Relaxed point defects in Hf3N4 (P21/m)

Each is one defect in a periodic cell, named by the atoms that it adds and removes. Nearby atoms may have rearranged, and its site needn't be the most stable one. Unless it was free, the lattice is the bulk crystal's, which may come from another functional.

One interstitial He atom (HeHf24N32), relaxed in r2SCAN with the lattice free:
57
Lattice="5.1061 0 7.3017 7.9712 6.4299 -0.2197 -7.9712 6.4299 0.2197" pbc="T T T"
He 1.071 12.056 0.396
N 4.903 5.626 0.568
N 4.901 8.84 0.562
N -3.072 5.626 0.78
N -3.071 8.842 0.782
Hf 3.661 4.02 1.229
Hf 3.661 7.233 1.229
Hf 3.664 10.445 1.233
Hf -4.307 7.237 1.452
N 7.605 7.231 1.537
N -0.358 4.016 1.733
N -0.358 7.236 1.733
N -0.366 10.452 1.757
Hf 6.447 5.626 1.995
Hf -1.517 2.413 2.192
Hf -1.511 5.626 2.181
Hf -1.517 8.839 2.192
N 2.497 2.41 2.332
N 2.498 5.626 2.33
N 2.497 8.842 2.332
N 2.51 12.056 2.355
Hf 9.089 7.236 2.897
Hf 1.121 4.02 3.098
N 5.077 4.021 3.122
Hf 1.121 7.232 3.098
N 5.077 7.232 3.122
Hf 1.118 10.446 3.116
N 5.081 10.439 3.102
N -2.89 7.243 3.321
N 7.959 5.626 3.978
N -0.009 2.414 4.186
Hf 3.951 2.414 4.199
N -0.004 5.626 4.172
Hf 3.947 5.626 4.205
N -0.009 8.839 4.186
Hf 3.951 8.839 4.199
Hf -4.03 5.626 4.402
N 2.573 0.805 4.974
N 2.572 4.018 4.97
N 2.572 7.234 4.97
N 2.573 10.447 4.974
Hf 6.583 4.02 5.117
Hf 6.583 7.232 5.117
Hf 6.591 10.444 5.081
Hf -1.38 7.238 5.301
N 5.433 2.407 5.56
N 5.427 5.626 5.57
N 5.433 8.845 5.56
N -2.529 5.626 5.722
Hf 9.383 5.626 5.857
Hf 1.408 2.414 6.074
Hf 1.403 5.626 6.075
Hf 1.408 8.838 6.074
N 8.141 4.019 6.522
N 8.141 7.234 6.522
N 0.164 4.02 6.735
N 0.164 7.233 6.735
